Relaxed structures: Fm-3m BaF2(111) on R-3 Zn2SiO4(21-31)

8 cells of BaF2(111) on 1 of Zn2SiO4(21-31), with [10-1] along [1-10-1]; the film is strained by +0.7% and −4.0% in the plane and +1.6% along its normal. The learned potential PET-MAD placed the film on the substrate, for up to three pairs of terminations. DFT then relaxed up to 6 Å on each side of the interface, with the rest of the substrate held and the rest of the film rigid, and the same atoms of each slab alone.

The interface (48 Ba, 96 F, 120 O, 30 Si and 60 Zn atoms), relaxed in r2SCAN+rVV10:
354
Lattice="8.6096 0 0 0.6978 14.738 0 0 0 56" pbc="T T F"
O 7.141 8.375 7.502
O 7.817 0.298 7.584
Zn 0.173 2.161 7.838
O 1.213 3.754 7.785
O 4.536 7.956 7.869
O 1.685 13.054 7.908
Zn 6.033 0.001 8.013
O 5.34 13.546 8.048
Zn 7.267 10.04 8.071
Zn 2.918 7.164 8.199
O 7.08 3.221 8.317
O 1.406 8.215 8.333
Zn 7.737 5.022 8.515
Si 5.985 7.808 8.488
Si 0.967 14.278 8.629
Zn 2.54 11.674 8.71
O 6.977 11.639 8.837
O 3.179 5.382 8.925
O 6.326 6.253 8.904
O 1.166 0.851 8.994
Si 1.848 4.433 9.114
Si 5.53 12.406 9.144
O 4.32 11.287 9.19
O 5.834 1.226 9.53
O 0.617 5.411 9.605
O 1.19 10.537 9.58
Si 6.517 2.674 9.754
Si 1.399 8.905 9.769
Zn 4.874 5.455 9.944
O 6.031 8.813 9.863
O 8.85 13.689 10.023
Zn 8.43 11.81 10.182
O 2.215 3.345 10.275
O 5.386 3.646 10.41
Zn 4.411 9.733 10.433
O 2.852 8.619 10.505
Zn 0.981 1.905 10.6
O 5.676 13.022 10.657
O 7.785 2.652 10.793
O 8.885 8.294 10.787
Zn 5.361 0.136 11.045
Zn 8.832 6.402 11.196
Zn 3.809 2.963 11.305
Zn 7.222 9.054 11.401
O 4.868 6.451 11.651
O 7.708 10.918 11.746
O 3.837 1.081 11.781
Zn 3.158 7.333 11.917
Zn 9.055 14.152 11.944
O 1.235 0.616 12.003
O 7.311 5.6 12.097
O 1.815 5.985 12.232
O 4.378 10.481 12.314
O 6.723 0.327 12.399
Zn 7.657 3.726 12.416
Zn 5.048 12.319 12.353
Si 2.686 0.438 12.716
Si 6.092 6.483 12.738
O 3.446 3.97 12.921
O 6.654 7.997 12.943
O 3.657 13.584 12.991
Si 7.938 11.569 13.231
O 9.205 12.607 13.178
O 0.8 3.728 13.325
Si 2.067 4.767 13.272
O 6.348 2.752 13.512
O 3.352 8.339 13.56
O 6.559 12.365 13.582
Si 6.622 1.16 13.787
Si 3.913 9.853 13.766
O 2.548 1.247 14.125
Zn 4.952 3.995 14.15
Zn 2.351 12.616 14.082
O 5.649 5.825 14.171
O 8.212 10.373 14.301
O 2.724 10.751 14.443
O 8.049 0.97 14.567
Zn 0.921 2.216 14.562
Zn 6.873 8.998 14.603
O 5.447 0.521 14.716
O 2.291 5.443 14.746
O 5.16 9.877 14.817
Zn 2.771 7.289 15.089
Zn 6.183 13.375 15.192
Zn 1.185 10.063 15.4
Zn 3.899 1.411 15.503
O 4.38 3.257 15.846
O 2.209 13.561 15.775
O 1.223 8.179 15.877
Zn 5.749 6.484 16.03
O 7.231 7.731 16.025
Zn 9.105 14.44 15.989
O 4.644 12.688 16.149
O 7.766 13.065 16.291
O 1.022 2.876 16.421
Zn 1.718 4.705 16.443
O 4.122 7.454 16.468
Zn 5.017 10.822 16.51
Si 8.658 7.54 16.805
Si 3.455 13.586 16.827
O 3.319 0.361 17.032
O 0.809 11.073 17.01
O 0.322 5.948 17.08
Si 4.603 3.934 17.32
O 5.87 4.972 17.267
O 6.773 10.831 17.414
Si 8.039 11.869 17.361
O 8.626 0.704 17.65
O 3.711 9.855 17.602
O 3.224 4.73 17.671
Si 0.578 2.217 17.855
Si 3.984 8.263 17.877
Zn 7.626 4.981 18.171
O 8.52 8.349 18.214
Zn 2.315 11.098 18.239
O 3.011 12.927 18.26
O 4.877 2.738 18.39
O 7.998 3.115 18.533
Zn 3.538 1.363 18.692
O 5.411 8.072 18.657
Zn 6.893 9.319 18.652
O 2.81 7.624 18.805
O 8.263 12.546 18.835
O 1.824 2.242 18.906
Zn 8.743 14.392 19.178
Zn 2.848 5.74 19.281
Zn 6.459 2.428 19.489
Zn 1.262 8.514 19.593
O 7.483 5.926 19.865
O 1.742 10.36 19.935
O 6.497 0.544 19.966
O 3.896 0.096 20.114
Zn 5.77 6.805 20.078
Zn 3.112 13.587 20.119
O 1.309 5.053 20.238
O 4.431 5.43 20.381
O 6.994 9.979 20.511
Zn 7.691 11.808 20.532
Zn 1.682 3.187 20.599
O 1.485 14.556 20.557
Si 8.729 5.95 20.916
Si 6.021 14.643 20.894
O 6.083 3.438 21.099
O 0.681 7.464 21.121
O 6.295 13.051 21.169
Si 1.966 11.036 21.41
O 3.233 12.075 21.357
O 3.438 3.196 21.503
Si 4.704 4.234 21.45
O 0.376 2.219 21.691
O 5.989 7.807 21.739
O 0.587 11.833 21.761
Si 6.574 9.311 21.939
Si 0.653 0.634 21.956
O 5.207 0.734 22.293
Zn 7.59 3.467 22.343
Zn 4.982 12.084 22.275
O 8.277 5.301 22.355
O 2.254 9.822 22.456
O 5.402 10.226 22.63
O 2.09 0.491 22.719
Zn 3.594 1.681 22.769
Zn 0.949 8.423 22.806
O 4.918 4.932 22.913
O 8.804 14.718 22.889
O 7.844 9.326 22.958
Zn 5.492 6.76 23.322
Zn 8.81 12.836 23.377
Zn 3.852 9.47 23.518
Zn 6.566 0.884 23.659
O 4.837 13.141 23.904
O 7.084 2.699 24.055
O 3.922 7.62 24.076
Zn 3.089 13.986 24.142
Zn 8.384 6.013 24.225
O 1.376 7.088 24.17
O 7.243 12.169 24.327
O 1.828 12.56 24.402
Zn 4.438 4.023 24.513
Zn 7.661 10.309 24.607
O 3.809 2.228 24.702
O 6.848 7.066 24.668
Si 6.067 13.093 24.978
Si 2.756 7.056 25.072
O 3.487 10.547 25.076
O 6.725 14.565 25.183
O 8.572 4.442 25.39
O 0.826 10.364 25.437
Si 7.248 3.444 25.517
O 3.141 5.442 25.453
Si 2.116 11.357 25.468
O 5.954 4.423 25.634
O 2.536 0.208 25.848
O 6.419 9.452 25.803
Zn 1.708 4.171 25.976
Si 6.7 7.846 26.119
Si 3.322 1.615 26.191
Zn 4.914 10.513 26.34
O 2.583 7.894 26.416
O 5.473 12.5 26.401
Zn 0.973 8.84 26.6
O 7.385 2.405 26.729
Zn 6.293 0.869 26.785
Zn 4.839 5.552 26.779
O 2.389 2.738 26.887
O 5.427 7.299 26.942
O 8.091 7.728 26.925
O 2.434 11.956 26.941
Zn 3.728 13.382 26.859
O 4.464 1.211 27.275
F 4.744 4.226 28.111
F 7.511 14.247 28.186
F 4.936 10.173 28.28
F 0.794 9.869 28.422
F 2.678 6.184 28.733
F 3.29 13.762 28.748
F 0.456 2.669 29.134
F 6.956 6.271 29.215
Ba 7.261 11.2 29.293
Ba 0.38 0.269 29.494
Ba 0.545 7.421 29.514
Ba 4.803 7.511 29.526
Ba 2.839 11.195 29.514
Ba 2.651 3.811 29.603
Ba 6.918 3.853 29.565
Ba 4.698 0.107 29.714
F 0.695 12.478 30.303
F 7.021 8.946 30.362
F 5.195 12.356 30.37
F 2.622 1.315 30.526
F 6.755 1.365 30.504
F 0.535 5.05 30.544
F 2.711 8.816 30.479
F 4.741 5.062 30.652
F 0.317 0.156 32.142
F 7.296 11.262 32.084
F 6.932 3.828 32.236
F 0.612 7.563 32.201
F 4.937 7.594 32.221
F 2.95 11.27 32.173
F 4.637 0.132 32.298
F 2.624 3.818 32.282
Ba 0.497 5.082 33.15
Ba 7.116 8.775 33.101
Ba 0.823 12.452 33.13
Ba 2.481 1.396 33.188
Ba 6.807 1.41 33.186
Ba 4.809 5.092 33.182
Ba 2.802 8.757 33.151
Ba 5.159 12.411 33.156
F 0.345 2.617 34.085
F 4.65 2.617 34.085
F 2.672 6.301 34.085
F 6.977 6.301 34.085
F 0.694 9.986 34.085
F 4.999 9.986 34.085
F 3.021 13.67 34.085
F 7.326 13.67 34.085
F 2.496 1.399 35.842
F 6.801 1.399 35.842
F 0.518 5.084 35.842
F 4.823 5.084 35.842
F 2.845 8.768 35.842
F 7.15 8.768 35.842
F 0.867 12.453 35.842
F 5.172 12.453 35.842
Ba 0.373 2.622 36.769
Ba 4.678 2.622 36.769
Ba 2.7 6.307 36.769
Ba 7.005 6.307 36.769
Ba 0.722 9.991 36.769
Ba 5.027 9.991 36.769
Ba 3.049 13.676 36.769
Ba 7.354 13.676 36.769
F 0.229 0.16 37.695
F 4.534 0.16 37.695
F 2.556 3.845 37.695
F 6.861 3.845 37.695
F 0.578 7.529 37.695
F 4.883 7.529 37.695
F 2.905 11.214 37.695
F 7.21 11.214 37.695
F 0.402 2.627 39.452
F 4.706 2.627 39.452
F 2.728 6.312 39.452
F 7.033 6.312 39.452
F 0.75 9.996 39.452
F 5.055 9.996 39.452
F 3.077 13.681 39.452
F 7.382 13.681 39.452
Ba 0.257 0.166 40.379
Ba 4.562 0.166 40.379
Ba 2.584 3.85 40.379
Ba 6.888 3.85 40.379
Ba 0.606 7.535 40.379
Ba 4.91 7.535 40.379
Ba 2.933 11.219 40.379
Ba 7.237 11.219 40.379
F 2.44 1.389 41.305
F 6.745 1.389 41.305
F 0.462 5.073 41.305
F 4.766 5.073 41.305
F 2.789 8.758 41.305
F 7.093 8.758 41.305
F 0.811 12.442 41.305
F 5.115 12.442 41.305
F 0.285 0.171 43.062
F 4.59 0.171 43.062
F 2.612 3.855 43.062
F 6.917 3.855 43.062
F 0.634 7.54 43.062
F 4.939 7.54 43.062
F 2.961 11.224 43.062
F 7.266 11.224 43.062
Ba 2.454 1.391 44.001
Ba 6.759 1.391 44.001
Ba 0.477 5.075 44.001
Ba 4.781 5.075 44.001
Ba 2.803 8.76 44.001
Ba 7.108 8.76 44.001
Ba 0.826 12.444 44.001
Ba 5.13 12.444 44.001
F 0.33 2.613 44.947
F 4.635 2.613 44.947
F 2.657 6.297 44.947
F 6.962 6.297 44.947
F 0.679 9.982 44.947
F 4.984 9.982 44.947
F 3.006 13.666 44.947
F 7.31 13.666 44.947
F 2.478 1.391 46.659
F 6.782 1.391 46.659
F 0.499 5.075 46.659
F 4.804 5.075 46.659
F 2.826 8.76 46.659
F 7.131 8.76 46.659
F 0.848 12.444 46.659
F 5.153 12.444 46.659
Ba 0.35 2.611 47.608
Ba 4.655 2.611 47.608
Ba 2.677 6.296 47.608
Ba 6.982 6.296 47.608
Ba 0.699 9.98 47.608
Ba 5.004 9.98 47.608
Ba 3.026 13.665 47.608
Ba 7.331 13.665 47.608
F 0.213 0.152 48.483
F 4.517 0.152 48.483
F 2.539 3.837 48.483
F 6.844 3.837 48.483
F 0.561 7.521 48.483
F 4.866 7.521 48.483
F 2.888 11.206 48.483
F 7.193 11.206 48.483

The strained slab of Fm-3m BaF2(111) alone (48 Ba and 96 F atoms), relaxed in r2SCAN+rVV10:
144
Lattice="8.6096 0 0 0.6978 14.738 0 0 0 33.6" pbc="T T F"
F 0.418 2.633 6.897
F 4.722 2.633 6.894
F 2.743 6.317 6.896
F 7.047 6.319 6.893
F 0.767 10.002 6.892
F 5.072 10.003 6.894
F 3.095 13.686 6.893
F 7.399 13.687 6.896
Ba 0.276 0.172 7.769
Ba 4.58 0.17 7.767
Ba 2.602 3.856 7.77
Ba 6.905 3.855 7.766
Ba 0.622 7.54 7.765
Ba 4.928 7.542 7.768
Ba 2.951 11.225 7.768
Ba 7.256 11.225 7.768
F 2.458 1.391 8.716
F 6.763 1.393 8.716
F 0.477 5.078 8.715
F 4.784 5.077 8.716
F 2.804 8.762 8.716
F 7.11 8.762 8.715
F 0.826 12.447 8.716
F 5.135 12.446 8.717
F 0.302 0.178 10.425
F 4.607 0.177 10.427
F 2.627 3.863 10.425
F 6.932 3.862 10.428
F 0.649 7.546 10.425
F 4.953 7.548 10.426
F 2.976 11.233 10.427
F 7.281 11.23 10.427
Ba 2.475 1.396 11.374
Ba 6.781 1.397 11.373
Ba 0.496 5.081 11.373
Ba 4.801 5.081 11.374
Ba 2.822 8.764 11.372
Ba 7.128 8.764 11.373
Ba 5.15 12.449 11.374
Ba 0.846 12.451 11.373
F 0.344 2.618 12.31
F 4.649 2.618 12.31
F 2.671 6.303 12.31
F 6.976 6.303 12.31
F 0.693 9.987 12.31
F 4.998 9.987 12.31
F 3.02 13.672 12.31
F 7.325 13.672 12.31
F 2.495 1.401 14.067
F 6.8 1.401 14.067
F 0.517 5.085 14.067
F 4.822 5.085 14.067
F 2.844 8.77 14.067
F 7.148 8.77 14.067
F 0.866 12.454 14.067
F 5.17 12.454 14.067
Ba 0.372 2.624 14.994
Ba 4.677 2.624 14.994
Ba 2.699 6.308 14.994
Ba 7.004 6.308 14.994
Ba 0.721 9.993 14.994
Ba 5.026 9.993 14.994
Ba 3.048 13.677 14.994
Ba 7.353 13.677 14.994
F 0.228 0.162 15.921
F 4.533 0.162 15.921
F 2.555 3.846 15.921
F 6.86 3.846 15.921
F 0.577 7.531 15.921
F 4.882 7.531 15.921
F 2.904 11.215 15.921
F 7.209 11.215 15.921
F 0.401 2.629 17.677
F 4.705 2.629 17.677
F 2.727 6.313 17.677
F 7.032 6.313 17.677
F 0.749 9.998 17.677
F 5.054 9.998 17.677
F 3.076 13.682 17.677
F 7.381 13.682 17.677
Ba 0.256 0.168 18.604
Ba 4.561 0.168 18.604
Ba 2.583 3.852 18.604
Ba 6.887 3.852 18.604
Ba 0.605 7.537 18.604
Ba 4.909 7.537 18.604
Ba 2.932 11.221 18.604
Ba 7.236 11.221 18.604
F 2.439 1.39 19.53
F 6.743 1.39 19.53
F 0.461 5.075 19.53
F 4.765 5.075 19.53
F 2.788 8.759 19.53
F 7.092 8.759 19.53
F 0.809 12.444 19.53
F 5.114 12.444 19.53
F 0.284 0.173 21.287
F 4.589 0.173 21.287
F 2.611 3.857 21.287
F 6.916 3.857 21.287
F 0.633 7.542 21.287
F 4.938 7.542 21.287
F 2.96 11.226 21.287
F 7.265 11.226 21.287
Ba 2.453 1.392 22.226
Ba 6.758 1.392 22.226
Ba 0.476 5.077 22.226
Ba 4.78 5.077 22.226
Ba 2.802 8.761 22.226
Ba 7.107 8.761 22.226
Ba 0.824 12.446 22.226
Ba 5.129 12.446 22.226
F 0.329 2.614 23.172
F 4.633 2.614 23.172
F 2.656 6.299 23.172
F 6.96 6.299 23.172
F 0.678 9.983 23.172
F 4.982 9.983 23.172
F 3.005 13.668 23.172
F 7.309 13.668 23.172
F 2.476 1.392 24.884
F 6.781 1.392 24.884
F 0.498 5.077 24.884
F 4.803 5.077 24.884
F 2.825 8.761 24.884
F 7.13 8.761 24.884
F 0.847 12.446 24.884
F 5.152 12.446 24.884
Ba 0.349 2.613 25.834
Ba 4.654 2.613 25.834
Ba 2.676 6.297 25.834
Ba 6.981 6.297 25.834
Ba 0.698 9.982 25.834
Ba 5.003 9.982 25.834
Ba 3.025 13.666 25.834
Ba 7.33 13.666 25.834
F 0.212 0.154 26.708
F 4.516 0.154 26.708
F 2.538 3.839 26.708
F 6.843 3.839 26.708
F 0.56 7.523 26.708
F 4.865 7.523 26.708
F 2.887 11.208 26.708
F 7.192 11.208 26.708
